Relaxed structures from a DFT study of interstitial P in HfZrO4 (P-1)

They can include metastable forms and reference structures, such as a clean host or a free molecule. Learned potentials proposed many of the starting structures, and made any amorphous part.

A periodic cell (Hf12O48PZr12, charge -3), relaxed in r2SCAN:
73
Lattice="-6.0065 5.1987 -5.2178 -6.0416 -5.2094 -5.2139 -3.3502 0.0228 10.493" pbc="T T T"
O -8.539 -0.823 -6.999
Zr -10.313 0.199 -6.757
Hf -7.384 -2.39 -6.348
Hf -7.337 2.739 -6.334
O -9.063 1.655 -5.935
O -10.934 -1.26 -5.297
O -6.346 -3.961 -5.145
O -11.416 1.288 -5.081
O -6.2 1.254 -5.022
O -8.131 -1.729 -4.391
O -8.066 3.414 -4.375
Hf -9.817 -2.812 -4.095
Hf -9.809 2.372 -4.089
Zr -12.062 -0.199 -3.651
Zr -6.906 -0.215 -3.699
O -8.628 0.881 -3.384
O -10.463 -1.351 -2.702
O -5.323 -1.324 -2.724
O -5.379 3.747 -2.657
O -5.916 -3.817 -2.483
O -10.945 1.379 -2.462
O -5.835 1.313 -2.435
O -7.64 -0.903 -1.811
O -7.607 4.333 -1.759
O -12.731 -0.838 -1.709
O -2.383 -0.693 -1.595
Zr -9.352 0.201 -1.5
Zr -4.201 0.245 -1.473
Zr -14.529 0.213 -1.444
Hf -6.482 -2.388 -1.082
Hf -6.462 2.799 -1.035
O -8.189 -3.482 -0.792
O -8.118 1.707 -0.751
O -3.088 1.84 -0.792
O -10.012 -1.323 -0.099
O -4.876 -1.304 -0.115
O -10.334 1.153 0.053
O -5.324 1.286 0.136
O -7.263 -1.702 0.719
O -12.298 -1.79 0.875
O -7.198 3.473 0.868
Hf -8.97 -2.805 1.118
Hf -8.925 2.359 1.198
Zr -5.99 -0.266 1.484
Zr -0.867 -0.248 1.505
Zr -11.224 -0.139 1.587
O -13.342 0.446 1.687
O -7.612 0.895 1.846
O -2.614 0.864 1.778
P -11.783 2.42 1.83
O -7.751 -4.281 1.855
O -9.59 -1.358 2.527
O -4.361 -1.319 2.499
O -9.402 3.905 2.587
O -10.072 -3.828 2.759
O -4.91 1.359 2.767
O -9.724 1.273 2.937
O -6.766 -1.138 3.148
Zr -3.342 0.205 3.734
Zr -8.243 0.096 3.84
Hf -5.54 2.823 4.194
Hf -5.6 -2.367 4.315
O -7.314 -3.439 4.489
O -7.228 1.738 4.493
O -9.246 -1.31 5.14
O -3.952 -1.287 5.135
O -9.098 3.907 5.182
O -4.449 1.254 5.371
O -6.743 -0.94 5.501
Hf -8.092 -2.759 6.326
Hf -8.017 2.4 6.391
Zr -5.195 -0.276 6.808
O -6.824 0.987 7.198

A periodic cell (Hf12O48PZr12, charge +4, atomic moments summing to 0.8 μB), relaxed in r2SCAN:
73
Lattice="-6.0065 5.1987 -5.2178 -6.0416 -5.2094 -5.2139 -3.3502 0.0228 10.493" pbc="T T T"
O -8.511 -0.861 -6.976
Zr -10.263 0.224 -6.722
Hf -7.326 -2.378 -6.28
Hf -7.315 2.805 -6.315
O -9.061 1.774 -6.069
O -10.907 -1.272 -5.324
O -6.239 -3.949 -5.118
O -11.374 1.298 -5.083
O -6.245 1.279 -5.098
O -8.044 -1.74 -4.393
O -8.054 3.464 -4.43
Hf -9.725 2.399 -4.175
Hf -4.811 -2.853 -4.062
Hf -9.754 -2.774 -4.14
Zr -11.941 -0.28 -3.707
Zr -6.858 -0.202 -3.684
O -8.588 0.892 -3.404
O -10.424 -1.359 -2.706
O -5.306 -1.374 -2.703
O -5.337 3.86 -2.7
O -5.876 -3.843 -2.477
O -10.905 1.276 -2.531
O -5.811 1.364 -2.479
O -12.741 -0.843 -1.76
O -2.443 -0.811 -1.754
O -7.7 4.284 -1.797
O -7.611 -0.871 -1.732
Zr -9.291 0.229 -1.532
Zr -4.221 0.235 -1.5
Zr -14.489 0.156 -1.428
Hf -6.439 -2.392 -1.061
Hf -6.457 2.826 -1.099
O -2.994 1.758 -0.816
O -8.192 -3.462 -0.742
O -8.206 1.742 -0.689
O -4.923 -1.221 -0.142
O -10.02 -1.175 -0.04
O -5.323 1.37 0.093
O -10.625 1.46 0.26
O -7.201 3.537 0.824
O -12.302 -1.779 0.898
Hf -9.036 -2.75 1.048
O -7.142 -1.769 1.013
Hf -8.768 2.392 1.232
Zr -0.895 -0.234 1.529
Zr -5.926 -0.017 1.481
Zr -11.196 -0.238 1.658
O -12.934 0.848 1.829
O -2.634 0.873 1.821
O -7.715 0.872 1.857
O -7.623 -4.105 1.97
O -4.561 -1.384 2.377
O -9.538 -1.359 2.575
O -9.479 3.912 2.554
O -10.027 -3.827 2.747
O -4.923 1.389 2.734
Hf -6.423 -2.621 2.811
O -10.021 1.382 2.774
O -6.718 -0.785 3.537
Zr -3.351 0.239 3.672
Zr -8.468 0.251 3.798
Hf -5.578 2.846 4.176
O -7.301 1.823 4.44
O -7.237 -3.38 4.513
P -5.345 -2.4 5.134
O -4.15 -1.356 5.208
O -9.078 -1.271 5.197
O -9.087 3.938 5.18
O -4.462 1.282 5.346
O -6.225 -1.859 6.27
Hf -8.036 2.427 6.367
Zr -5.104 -0.034 6.92
O -6.889 0.842 7.024

A periodic cell (Hf24O96PZr24, charge -3), relaxed in r2SCAN:
145
Lattice="4.2063 -10.4216 -5.2528 -4.2767 -10.3946 5.2606 -6.9153 -0.0147 -10.4522" pbc="T T T"
Zr -3.597 -10.621 -14.199
O -2.541 -9.14 -12.944
O -4.326 -11.247 -12.311
O -4.361 -6.105 -12.241
Zr -0.938 -10.196 -12.017
Hf -3.18 -12.777 -11.607
Hf -3.17 -7.637 -11.532
O -4.976 -13.695 -11.426
O -4.91 -8.693 -11.259
O -6.757 -11.676 -10.57
O -1.575 -11.687 -10.621
O -6.725 -6.502 -10.557
O -6.692 -1.294 -10.577
O -2.064 -14.293 -10.366
O -2.053 -9.135 -10.349
O -3.953 -12.014 -9.798
O -3.914 -6.963 -9.64
P -5.014 -15.763 -9.536
Hf -5.551 -18.338 -9.386
Hf -5.535 -13.268 -9.368
Hf -5.634 -8.037 -9.354
Hf -0.483 -8.015 -9.397
Hf -5.611 -2.842 -9.378
Zr -2.717 -10.64 -8.98
Zr -2.696 -5.454 -8.97
Zr -7.834 -15.853 -8.934
Zr -2.657 -15.776 -8.901
Zr -7.854 -10.657 -8.923
Zr -7.85 -5.449 -8.921
O 0.673 -9.551 -8.687
O -4.445 -9.527 -8.653
O -4.436 -4.348 -8.68
O -3.995 -13.901 -8.055
O -1.166 -11.787 -8.037
O -6.226 -6.568 -7.952
O -1.115 -6.578 -7.968
O -6.244 -1.391 -7.972
O -6.283 -11.774 -7.949
O -6.431 -17.122 -7.821
O -6.816 -14.257 -7.683
O -1.496 -14.298 -7.719
O -6.752 -9.061 -7.714
O -1.629 -9.065 -7.739
O -6.746 -3.87 -7.728
O 1.658 -11.326 -7.061
O -3.409 -16.475 -7.026
O -8.574 -11.269 -6.98
O -3.444 -11.296 -7.038
O -8.537 -6.133 -7.032
O -3.411 -6.082 -7.03
Zr -5.151 -15.373 -6.853
Zr -0.106 -10.261 -6.764
Zr -5.17 -10.228 -6.752
Zr -5.147 -4.976 -6.752
Hf -2.466 -12.946 -6.401
Hf -2.28 -18.01 -6.341
Hf -7.402 -12.817 -6.295
Hf -7.331 -7.612 -6.27
Hf -2.274 -7.614 -6.323
O -4.016 -19.07 -6.049
O -9.152 -13.861 -6.017
O 1.096 -8.754 -6.03
O -3.98 -8.675 -6.05
O -9.108 -8.601 -6.032
O -3.942 -3.47 -6.042
O -3.927 -14.142 -5.705
O -0.771 -11.765 -5.401
O -5.731 -6.444 -5.352
O -5.851 -16.89 -5.308
O -0.716 -16.921 -5.346
O -5.828 -11.747 -5.331
O -0.708 -6.518 -5.343
O -1.172 -14.378 -5.113
O -6.36 -14.326 -5.081
O -6.224 -9.237 -5.147
O -1.211 -9.18 -5.123
O -1.151 -3.941 -5.108
O -3.097 -12.154 -4.462
O 2.096 -12.15 -4.451
O -3.043 -17.348 -4.43
O -8.164 -12.164 -4.389
O -3.011 -6.977 -4.411
O 2.044 -6.96 -4.426
O -2.983 -1.741 -4.429
O -7.708 -7.361 -4.254
Hf 0.378 -13.251 -4.154
Hf -4.777 -13.283 -4.07
Hf 0.377 -8.054 -4.143
Hf -4.76 -8.03 -4.135
Hf -4.691 -2.817 -4.143
Zr -1.873 -10.693 -3.752
Zr -1.845 -15.835 -3.696
Zr -6.976 -10.643 -3.695
Zr -1.813 -5.453 -3.713
O 1.556 -9.548 -3.455
O 1.547 -14.77 -3.449
O -8.736 -9.598 -3.43
O -3.576 -9.541 -3.431
O -3.503 -4.339 -3.445
O -3.539 -14.701 -3.277
O -0.29 -16.978 -2.76
O -0.264 -11.776 -2.762
O -5.394 -11.771 -2.689
O -5.282 -6.605 -2.679
O -0.237 -6.585 -2.724
O -0.78 -19.484 -2.499
O -5.896 -14.273 -2.455
O -0.762 -14.268 -2.503
O -5.877 -9.081 -2.483
O -0.751 -9.078 -2.496
O -0.72 -3.852 -2.501
O -2.621 -16.539 -1.8
O -7.685 -11.286 -1.769
O -2.581 -11.314 -1.818
O -2.507 -6.091 -1.785
Zr -4.3 -15.393 -1.465
Zr 0.851 -15.412 -1.46
Zr -4.278 -10.194 -1.511
Zr 0.84 -10.207 -1.533
Zr -4.226 -5.005 -1.479
Zr 0.873 -4.994 -1.533
Hf -1.491 -18.049 -1.097
Hf -6.51 -12.784 -1.059
Hf -1.368 -12.822 -1.074
Hf -1.358 -7.614 -1.081
Hf -1.347 -2.386 -1.081
O -3.119 -13.868 -0.757
O -3.089 -8.678 -0.795
O -3.042 -3.484 -0.785
O -0.064 -16.96 -0.194
O -4.948 -11.682 -0.084
O -0.285 -19.538 0.115
O -0.419 -14.275 0.099
O -5.413 -9.127 0.134
O -0.297 -9.125 0.13
O -0.266 -3.929 0.115
O -2.168 -12.11 0.822
O -2.129 -6.949 0.806
Hf -3.85 -13.225 1.125
Hf -3.847 -8.013 1.109
Zr -6.076 -10.618 1.554
O -2.684 -14.73 1.82
O -2.672 -9.517 1.828
O -4.493 -11.749 2.536
Zr -3.382 -10.149 3.753

A periodic cell (Hf24O96PZr24, charge -1), relaxed in r2SCAN:
145
Lattice="4.2063 -10.4216 -5.2528 -4.2767 -10.3946 5.2606 -6.9153 -0.0147 -10.4522" pbc="T T T"
Zr -3.524 -10.633 -14.153
O -2.531 -9.045 -12.951
O -4.332 -6.096 -12.256
O -4.323 -11.291 -12.238
Zr -0.918 -10.229 -12.035
Hf -3.154 -7.615 -11.554
Hf -3.171 -12.855 -11.53
O -4.913 -13.88 -11.265
O -4.877 -8.68 -11.267
O -6.807 -16.834 -10.588
O -6.727 -11.698 -10.559
O -1.577 -11.705 -10.576
O -6.704 -6.509 -10.564
O -6.656 -1.33 -10.545
O -2.061 -9.157 -10.359
O -4.001 -17.197 -9.781
O -3.912 -12.17 -9.64
O -3.88 -6.997 -9.642
Hf -5.74 -18.279 -9.466
Hf -5.642 -13.23 -9.351
Hf -5.618 -8.052 -9.366
Hf -0.479 -8.067 -9.39
Hf -5.558 -2.925 -9.327
Zr -2.71 -10.653 -8.956
Zr -2.678 -5.478 -8.952
Zr -7.912 -15.81 -8.925
Zr -2.734 -15.848 -8.948
Zr -7.846 -10.652 -8.915
Zr -7.83 -5.439 -8.933
O -4.451 -9.56 -8.661
O 0.696 -9.56 -8.66
O -4.476 -4.497 -8.682
O -4.453 -14.72 -8.639
O -6.323 -16.943 -7.967
O -1.126 -11.786 -7.968
O -1.104 -6.592 -7.972
O -6.252 -11.777 -7.941
O -6.249 -6.61 -7.942
O -6.328 -1.571 -7.854
O -6.779 -14.266 -7.708
O -1.629 -14.271 -7.732
O -6.763 -9.078 -7.715
O -1.62 -9.079 -7.736
O -6.731 -3.954 -7.693
O -3.47 -16.542 -7.047
O -8.553 -11.307 -6.981
O -3.429 -11.293 -7.021
O 1.699 -11.296 -7.039
O -3.396 -6.105 -7.009
O -8.538 -6.011 -7.046
Zr -5.18 -15.413 -6.752
Zr -0.033 -10.205 -6.757
Zr -5.17 -10.195 -6.741
Zr -5.141 -5.026 -6.728
Hf -2.296 -18.036 -6.309
Hf -7.405 -12.842 -6.265
Hf -2.268 -12.812 -6.32
Hf -7.396 -7.558 -6.336
Hf -2.234 -7.618 -6.314
O -9.223 -8.413 -6.195
O 1.116 -8.648 -6.075
O -3.966 -3.461 -6.065
O -3.975 -19.142 -5.955
O -9.142 -13.886 -6.024
O -3.97 -13.9 -6.033
O -3.962 -8.681 -6.03
O -0.719 -16.91 -5.357
O -0.697 -11.7 -5.351
O -5.841 -16.935 -5.342
O -5.8 -11.691 -5.321
O -5.802 -6.494 -5.324
O -0.687 -6.486 -5.347
O -6.256 -14.412 -5.124
O -1.166 -14.343 -5.121
O -6.296 -9.116 -5.112
O -1.16 -9.147 -5.114
O -6.268 -3.933 -5.091
O -1.153 -3.925 -5.124
O 2.099 -6.922 -4.454
O -3.04 -17.357 -4.421
O -3.012 -12.171 -4.414
O 2.129 -12.136 -4.437
O -2.995 -6.962 -4.409
O -2.977 -1.754 -4.428
O -7.945 -12.524 -4.287
Hf 0.413 -13.21 -4.161
Hf -4.737 -13.255 -4.135
P -9.192 -10.28 -4.146
Hf -4.714 -8.028 -4.13
Hf 0.42 -8.037 -4.146
Hf -4.7 -2.81 -4.139
Zr -1.841 -15.839 -3.72
Zr -6.84 -10.644 -3.678
Zr -1.819 -10.646 -3.71
Zr -1.804 -5.432 -3.711
O 1.554 -14.738 -3.471
O -3.573 -14.745 -3.426
O -3.545 -9.553 -3.43
O 1.599 -9.534 -3.447
O -3.545 -4.346 -3.441
O -8.432 -8.989 -3.26
O -0.265 -16.969 -2.746
O -5.314 -11.818 -2.683
O -0.231 -11.77 -2.732
O -5.362 -6.572 -2.718
O -0.228 -6.57 -2.734
O -0.772 -19.46 -2.519
O -5.892 -14.282 -2.485
O -0.748 -14.252 -2.504
O -5.801 -9.073 -2.467
O -0.726 -9.058 -2.501
O -0.728 -3.846 -2.497
O -2.578 -16.465 -1.804
O -2.525 -11.28 -1.78
O -7.638 -11.236 -1.776
O -2.525 -6.082 -1.785
Zr -4.298 -15.388 -1.5
Zr 0.836 -15.371 -1.547
Zr -4.251 -10.195 -1.485
Zr 0.872 -10.197 -1.534
Zr -4.256 -4.983 -1.504
Zr 0.852 -4.994 -1.523
Hf -1.428 -18.005 -1.115
Hf -6.514 -12.798 -1.073
Hf -1.374 -12.802 -1.075
Hf -1.355 -7.604 -1.081
Hf -1.33 -2.374 -1.067
O -3.107 -13.864 -0.79
O -3.072 -8.671 -0.792
O -3.057 -3.455 -0.807
O -4.937 -11.686 -0.078
O -0.456 -19.447 0.071
O -0.306 -14.307 0.127
O -5.39 -9.132 0.139
O -0.272 -9.137 0.117
O -0.247 -3.937 0.12
O -2.133 -12.15 0.827
O -2.11 -6.955 0.821
Hf -3.863 -13.201 1.117
Hf -3.826 -8.028 1.118
Zr -6.053 -10.622 1.56
O -2.712 -14.721 1.819
O -2.663 -9.554 1.809
O -4.473 -11.747 2.549
Zr -3.339 -10.129 3.781

A periodic cell (Hf24O96PZr24, charge +1), relaxed in r2SCAN:
145
Lattice="4.2063 -10.4216 -5.2528 -4.2767 -10.3946 5.2606 -6.9153 -0.0147 -10.4522" pbc="T T T"
Zr -3.628 -10.673 -14.208
O -2.464 -9.042 -12.991
O -4.311 -11.298 -12.273
O -4.32 -6.095 -12.25
Zr -0.936 -10.241 -11.981
Hf -3.167 -12.82 -11.555
Hf -3.156 -7.613 -11.543
O -4.879 -13.889 -11.257
O -4.857 -8.7 -11.258
O -6.73 -16.906 -10.554
O -6.719 -11.705 -10.552
O -1.587 -11.701 -10.6
O -6.696 -6.521 -10.552
O -2.054 -9.161 -10.366
O -3.91 -12.161 -9.655
O -3.943 -17.356 -9.649
O -3.883 -6.985 -9.646
Hf -5.609 -8.046 -9.36
Hf -0.493 -8.037 -9.402
Hf -5.607 -2.855 -9.368
Hf -5.745 -18.287 -9.33
Hf -5.633 -13.224 -9.35
Zr -7.909 -15.805 -8.91
Zr -2.736 -15.835 -8.93
Zr -7.855 -10.642 -8.92
Zr -2.714 -10.648 -8.939
Zr -7.834 -5.453 -8.923
Zr -2.699 -5.448 -8.945
O -4.445 -9.556 -8.65
O 0.657 -9.565 -8.707
O -4.461 -4.402 -8.682
O -4.469 -14.743 -8.649
O -1.131 -11.79 -7.975
O -1.104 -6.583 -7.979
O -6.209 -1.338 -7.987
O -6.305 -16.929 -7.931
O -6.274 -11.763 -7.925
O -6.223 -6.566 -7.936
O -6.773 -14.253 -7.698
O -1.637 -14.28 -7.731
O -6.744 -9.053 -7.681
O -1.617 -9.068 -7.743
O -6.733 -3.844 -7.717
O -8.627 -11.367 -7.057
O 1.68 -11.305 -7.057
O -3.455 -16.5 -7.019
O -3.424 -11.297 -7.017
O -8.548 -6.12 -6.992
O -3.398 -6.077 -7.018
Zr -0.042 -10.204 -6.76
Zr -5.173 -15.389 -6.724
Zr -5.136 -10.184 -6.722
Zr -5.121 -4.966 -6.744
Hf -2.287 -18.022 -6.314
Hf -7.383 -12.833 -6.264
Hf -2.257 -12.814 -6.315
Hf -2.222 -7.599 -6.329
Hf -7.258 -7.526 -6.298
O -4.024 -19.086 -6.079
O 1.157 -8.684 -6.053
O -3.957 -3.45 -6.05
O -9.13 -13.876 -6.003
O -3.977 -13.883 -6.028
O -8.955 -8.734 -5.962
O -3.92 -8.666 -6.037
O -5.853 -16.904 -5.332
O -0.716 -16.916 -5.339
O -5.775 -11.702 -5.309
O -0.694 -11.704 -5.35
O -0.65 -6.486 -5.348
O -5.778 -6.441 -5.31
O -6.295 -14.351 -5.1
O -1.2 -14.362 -5.11
P -8.667 -10.194 -5.142
O -6.157 -9.051 -5.067
O -1.148 -9.14 -5.115
O -6.279 -3.913 -5.098
O -1.148 -3.929 -5.131
O -3.039 -17.38 -4.422
O -2.997 -12.169 -4.407
O 2.055 -12.163 -4.426
O 2.144 -6.952 -4.434
O -2.958 -6.937 -4.427
O -2.999 -1.753 -4.441
O -8.092 -12.3 -4.281
Hf -4.709 -13.252 -4.124
Hf 0.367 -13.249 -4.13
Hf -4.649 -8 -4.105
Hf 0.414 -8.026 -4.144
Hf -4.707 -2.831 -4.129
Zr -1.839 -15.86 -3.705
Zr -6.76 -10.628 -3.658
Zr -1.809 -10.643 -3.708
Zr -1.791 -5.423 -3.706
O -8.687 -9.517 -3.519
O -3.566 -14.766 -3.424
O 1.566 -14.753 -3.424
O -3.534 -9.543 -3.41
O 1.591 -9.533 -3.441
O -3.536 -4.335 -3.425
O -0.247 -16.983 -2.715
O -5.285 -11.811 -2.685
O -0.235 -11.777 -2.721
O -5.36 -6.57 -2.704
O -0.215 -6.566 -2.726
O -0.833 -19.457 -2.517
O -5.882 -14.269 -2.485
O -0.744 -14.272 -2.488
O -5.822 -9.064 -2.458
O -0.714 -9.058 -2.492
O -0.72 -3.864 -2.503
O -2.563 -16.491 -1.786
O -2.52 -11.282 -1.778
O -7.64 -11.237 -1.781
O -2.532 -6.095 -1.792
Zr -4.295 -15.393 -1.504
Zr 0.851 -15.387 -1.523
Zr -4.235 -10.191 -1.47
Zr 0.86 -10.195 -1.52
Zr -4.273 -5.009 -1.503
Zr 0.858 -4.991 -1.506
Hf -1.415 -18.008 -1.087
Hf -6.506 -12.793 -1.075
Hf -1.371 -12.801 -1.076
Hf -1.351 -7.595 -1.077
Hf -1.417 -2.442 -1.093
O -3.094 -13.877 -0.793
O -3.061 -8.675 -0.772
O -3.103 -3.5 -0.771
O -4.946 -11.684 -0.092
O 0.084 -1.383 -0.139
O -0.298 -19.514 0.097
O -0.283 -14.332 0.13
O -5.398 -9.128 0.135
O -0.266 -9.137 0.131
O -0.274 -3.973 0.111
O -2.144 -12.131 0.806
O -2.112 -6.941 0.821
Hf -3.859 -13.219 1.088
Hf -3.832 -8.019 1.117
Zr -6.113 -10.621 1.512
O -2.698 -14.72 1.824
O -2.682 -9.523 1.853
O -4.534 -11.781 2.495
Zr -3.564 -10.302 3.67

A periodic cell (Hf24O96PZr24, charge +3), relaxed in r2SCAN:
145
Lattice="4.2063 -10.4216 -5.2528 -4.2767 -10.3946 5.2606 -6.9153 -0.0147 -10.4522" pbc="T T T"
Zr -3.639 -10.677 -14.171
O -2.525 -9.073 -12.983
O -4.287 -6.086 -12.276
O -4.322 -11.293 -12.242
Zr -0.941 -10.212 -11.992
Hf -3.122 -7.595 -11.567
Hf -3.166 -12.811 -11.549
O -4.895 -13.86 -11.28
O -4.853 -8.663 -11.3
O -6.71 -11.723 -10.565
O -1.58 -11.716 -10.588
O -6.739 -6.459 -10.625
O -6.689 -1.3 -10.556
O -6.722 -16.91 -10.547
O -2.047 -9.144 -10.369
O -3.878 -6.927 -9.687
O -3.89 -12.183 -9.64
Hf -5.615 -13.252 -9.375
Hf -5.546 -8.017 -9.426
Hf -0.483 -8.031 -9.387
Hf -5.568 -2.795 -9.378
Hf -5.751 -18.481 -9.329
Zr -7.788 -10.738 -8.962
Zr -2.679 -10.652 -8.96
Zr -7.811 -5.263 -8.999
Zr -7.86 -15.839 -8.929
Zr -2.679 -5.426 -8.942
Zr -2.68 -15.71 -8.804
O -4.469 -14.801 -8.678
O 0.663 -9.566 -8.7
O -4.386 -9.51 -8.659
O -4.441 -4.347 -8.656
O -6.358 -6.585 -8.088
O -6.242 -11.798 -7.955
O -1.124 -11.791 -7.969
O -1.131 -6.575 -7.965
O -6.251 -16.988 -7.946
O -6.228 -1.363 -7.949
O -6.711 -9.17 -7.814
O -6.753 -14.265 -7.712
O -1.632 -14.258 -7.729
O -1.625 -9.061 -7.732
O -6.746 -3.843 -7.748
Hf -8.238 -7.86 -7.559
O -3.428 -16.442 -6.962
O -8.573 -11.286 -7.016
O -3.425 -11.279 -7.035
O 1.701 -11.283 -7.047
O -3.481 -6.145 -7.038
O -8.596 -5.962 -7.019
Zr -5.1 -10.182 -6.771
Zr -0.038 -10.19 -6.761
Zr -5.169 -5.005 -6.801
Zr -5.198 -15.382 -6.71
Hf -2.302 -18.014 -6.305
Hf -7.385 -12.787 -6.294
Hf -2.264 -12.789 -6.302
Hf -2.244 -7.609 -6.317
O -4.018 -19.069 -6.051
O 1.158 -8.669 -6.07
O -3.965 -3.51 -6.053
O -9.093 -13.863 -6.01
O -4.005 -13.836 -6.049
O -9.261 -8.633 -6.015
O -3.99 -8.687 -5.928
P -7.045 -7.6 -5.42
O -0.684 -6.492 -5.362
O -5.838 -16.874 -5.319
O -0.698 -16.911 -5.316
O -0.69 -11.691 -5.348
O -5.839 -11.575 -5.311
O -5.835 -6.556 -5.215
O -6.305 -14.301 -5.088
O -1.183 -14.345 -5.134
O -1.162 -9.138 -5.119
O -6.266 -3.969 -5.119
O -1.147 -3.941 -5.124
O -6.338 -8.963 -4.947
O -3.021 -17.381 -4.396
O -8.128 -12.151 -4.384
O 2.111 -12.169 -4.444
O -3.012 -12.137 -4.418
O 2.144 -6.959 -4.446
O -2.949 -6.942 -4.378
O -2.985 -1.779 -4.426
Hf 0.374 -13.216 -4.162
Hf 0.415 -8.019 -4.162
O -7.976 -7.099 -4.244
Hf -4.727 -13.21 -4.125
Hf -4.688 -2.828 -4.15
Hf -4.546 -8.034 -3.972
Zr -1.856 -15.827 -3.701
Zr -1.777 -10.65 -3.699
Zr -1.769 -5.404 -3.691
Zr -6.972 -10.653 -3.609
O 1.519 -14.741 -3.492
O 1.558 -9.553 -3.45
O -3.585 -14.741 -3.44
O -8.709 -9.549 -3.423
O -3.543 -4.357 -3.413
O -3.489 -9.556 -3.347
O -0.216 -6.562 -2.753
O -0.248 -16.991 -2.716
O -5.366 -11.78 -2.686
O -0.223 -11.769 -2.726
O -5.327 -6.557 -2.658
O -5.885 -14.269 -2.475
O -0.769 -14.251 -2.514
O -0.727 -9.045 -2.496
O -0.706 -3.841 -2.512
O -5.812 -9.067 -2.429
O -2.551 -16.477 -1.785
O -7.685 -11.292 -1.753
O -2.525 -11.296 -1.777
O -2.502 -6.084 -1.718
Zr -4.291 -15.396 -1.501
Zr 0.806 -15.361 -1.526
Zr -4.256 -10.225 -1.458
Zr 0.862 -10.187 -1.53
Zr -4.222 -4.985 -1.479
Zr 0.904 -4.973 -1.55
Hf -1.401 -18.002 -1.081
Hf -6.509 -12.827 -1.058
Hf -1.384 -12.814 -1.088
Hf -1.323 -7.617 -1.087
Hf -1.357 -2.385 -1.098
O -3.106 -13.871 -0.797
O -3.061 -3.446 -0.811
O -3.068 -8.674 -0.725
O -4.95 -11.697 -0.078
O -0.354 -19.56 0.137
O -0.294 -14.327 0.121
O -5.423 -9.145 0.145
O -0.254 -9.136 0.106
O -0.221 -3.865 0.071
O -2.161 -12.12 0.806
O -2.023 -7.018 1.012
Hf -3.857 -13.225 1.097
Hf -3.943 -8.008 1.073
Zr -6.102 -10.638 1.546
O -2.675 -14.73 1.795
O -2.514 -9.352 1.942
O -4.473 -11.745 2.519
O -4.949 -9.065 2.728
Zr -3.447 -10.254 3.75
